Relaxed surfaces of LiCu3Ni2 (Pmma)

Miller indices refer to the conventional cell with roughly a = 3.5 Å, b = 3.5 Å, c = 10.6 Å. A slab's termination, or an adsorbate's site, needn't be the most stable one. Unless it was free, the lattice is the bulk crystal's, which may come from another functional.

A (113) slab with O added as an adsorbate (48 Cu, 16 Li, 32 Ni and 1 O atoms, net moment 0.1 μB), relaxed in RPBE with the first 48 atoms held:
97
Lattice="5.1475 0 0 -0.142 26.8477 0 0 0 20.5818" pbc="T T F"
Li 0.637 8.481 5.361
Li 3.14 21.905 5.361
Li 1.938 11.036 5.494
Li 4.44 24.46 5.494
Cu 3.25 8.523 5.834
Cu 4.459 10.964 5.843
Cu 0.605 21.947 5.834
Cu 1.815 24.388 5.843
Cu 4.513 6.262 5.92
Cu 0.601 13.289 5.907
Cu 3.208 13.307 5.916
Cu 1.868 19.686 5.92
Cu 0.564 26.731 5.916
Cu 3.104 26.713 5.907
Cu 1.976 6.273 5.953
Cu 4.479 19.696 5.953
Ni 4.546 2.041 6.064
Ni 1.974 2.057 6.07
Ni 0.679 4.129 6.111
Ni 3.255 4.116 6.091
Ni 1.901 15.465 6.064
Ni 4.477 15.481 6.07
Ni 0.611 17.54 6.091
Ni 3.182 17.553 6.111
Cu 1.905 9.441 7.763
Li 4.526 9.398 7.837
Li 1.881 22.822 7.837
Cu 4.408 22.865 7.763
Cu 0.661 7.122 7.946
Cu 0.643 11.7 7.867
Cu 3.184 11.701 7.887
Cu 3.164 20.546 7.946
Cu 0.539 25.125 7.887
Cu 3.145 25.124 7.867
Ni 1.988 0.499 8.028
Ni 4.556 0.495 8.011
Li 3.244 7.068 8.003
Ni 1.911 13.919 8.011
Ni 4.49 13.923 8.028
Li 0.599 20.491 8.003
Ni 0.69 2.634 8.097
Ni 3.273 2.635 8.086
Ni 0.629 16.059 8.086
Ni 3.193 16.058 8.097
Cu 1.975 4.849 8.16
Cu 4.542 4.858 8.156
Cu 1.897 18.282 8.156
Cu 4.478 18.273 8.16
Cu 0.627 10.119 9.918
Cu 3.19 10.122 9.909
Cu 0.628 23.622 9.927
Cu 3.199 23.593 9.927
Ni 1.89 12.33 9.988
Ni 4.468 12.331 9.977
Ni 1.899 25.828 9.985
Ni 4.458 25.823 9.994
Ni 0.724 1.109 10.052
Ni 3.307 1.117 10.067
Li 1.928 7.922 10.08
Cu 4.51 7.876 10.128
Ni 0.596 14.453 10.056
Ni 3.166 14.468 10.054
Li 4.508 21.395 10.062
Cu 2.017 3.325 10.192
Cu 4.56 3.327 10.213
Li 0.663 5.616 10.245
Cu 1.849 16.68 10.216
Cu 4.47 16.666 10.193
Cu 0.736 18.995 10.225
Cu 1.933 21.274 10.197
Cu 3.286 5.575 10.323
Li 3.283 18.956 10.677
Ni 1.902 10.818 11.985
Ni 4.466 10.796 11.959
Ni 0.589 12.866 12.004
Ni 3.168 12.866 12.009
Ni 1.993 24.415 11.977
Ni 4.549 24.404 12.001
Ni 0.652 26.448 12.013
Ni 3.235 26.476 12.021
Cu 3.186 8.669 12.137
Cu 0.792 22.324 12.148
Cu 3.345 22.283 12.143
Cu 2.036 1.754 12.171
Cu 4.645 1.778 12.188
Cu 0.755 4.066 12.248
Cu 0.651 8.69 12.172
Cu 1.817 15.003 12.173
Cu 4.416 15.011 12.162
Cu 1.928 6.443 12.268
Cu 4.926 20.202 12.258
Cu 2.956 17.089 12.381
Li 3.277 3.989 12.609
Li 0.232 17.599 12.64
Li 4.547 6.499 12.759
O 3.824 18.733 12.823
Li 2.429 19.937 13.068

A (113) slab (48 Cu, 16 Li and 32 Ni atoms), relaxed in RPBE with the first 48 atoms held:
96
Lattice="5.1475 0 0 -0.142 26.8477 0 0 0 20.5818" pbc="T T F"
Li 0.637 8.481 5.361
Li 3.14 21.905 5.361
Li 1.938 11.036 5.494
Li 4.44 24.46 5.494
Cu 3.25 8.523 5.834
Cu 4.459 10.964 5.843
Cu 0.605 21.947 5.834
Cu 1.815 24.388 5.843
Cu 4.513 6.262 5.92
Cu 0.601 13.289 5.907
Cu 3.208 13.307 5.916
Cu 1.868 19.686 5.92
Cu 0.564 26.731 5.916
Cu 3.104 26.713 5.907
Cu 1.976 6.273 5.953
Cu 4.479 19.696 5.953
Ni 4.546 2.041 6.064
Ni 1.974 2.057 6.07
Ni 0.679 4.129 6.111
Ni 3.255 4.116 6.091
Ni 1.901 15.465 6.064
Ni 4.477 15.481 6.07
Ni 0.611 17.54 6.091
Ni 3.182 17.553 6.111
Cu 1.905 9.441 7.763
Li 4.526 9.398 7.837
Li 1.881 22.822 7.837
Cu 4.408 22.865 7.763
Cu 0.661 7.122 7.946
Cu 0.643 11.7 7.867
Cu 3.184 11.701 7.887
Cu 3.164 20.546 7.946
Cu 0.539 25.125 7.887
Cu 3.145 25.124 7.867
Ni 1.988 0.499 8.028
Ni 4.556 0.495 8.011
Li 3.244 7.068 8.003
Ni 1.911 13.919 8.011
Ni 4.49 13.923 8.028
Li 0.599 20.491 8.003
Ni 0.69 2.634 8.097
Ni 3.273 2.635 8.086
Ni 0.629 16.059 8.086
Ni 3.193 16.058 8.097
Cu 1.975 4.849 8.16
Cu 4.542 4.858 8.156
Cu 1.897 18.282 8.156
Cu 4.478 18.273 8.16
Cu 0.654 10.145 9.926
Cu 3.22 10.155 9.923
Cu 0.574 23.578 9.923
Cu 3.156 23.567 9.926
Ni 1.921 12.366 9.996
Ni 4.505 12.368 9.986
Ni 1.86 25.791 9.986
Ni 4.423 25.789 9.996
Ni 0.704 1.079 10.054
Ni 3.284 1.084 10.07
Li 1.95 7.937 10.081
Cu 4.531 7.885 10.136
Ni 0.64 14.508 10.07
Ni 3.207 14.503 10.054
Cu 1.886 21.306 10.137
Li 4.453 21.36 10.081
Cu 2.011 3.302 10.197
Cu 4.551 3.303 10.215
Li 0.669 5.606 10.246
Cu 1.907 16.727 10.214
Cu 4.513 16.726 10.197
Li 3.17 19.03 10.246
Cu 3.29 5.565 10.32
Cu 0.643 18.988 10.32
Ni 1.94 10.889 11.992
Ni 4.517 10.875 11.969
Ni 3.222 12.949 12.012
Ni 0.649 12.965 12.018
Ni 1.871 24.297 11.968
Ni 4.442 24.312 11.992
Ni 0.576 26.372 12.011
Ni 3.151 26.388 12.018
Cu 3.219 8.731 12.134
Cu 0.572 22.153 12.134
Cu 1.986 1.697 12.17
Cu 4.593 1.716 12.181
Cu 0.733 4.038 12.243
Cu 0.683 8.742 12.166
Cu 1.949 15.141 12.181
Cu 4.49 15.122 12.17
Cu 3.236 17.461 12.244
Cu 3.185 22.165 12.167
Cu 1.946 6.477 12.252
Cu 4.447 19.9 12.254
Li 3.256 3.965 12.595
Li 0.611 17.388 12.597
Li 4.559 6.521 12.728
Li 1.913 19.944 12.727
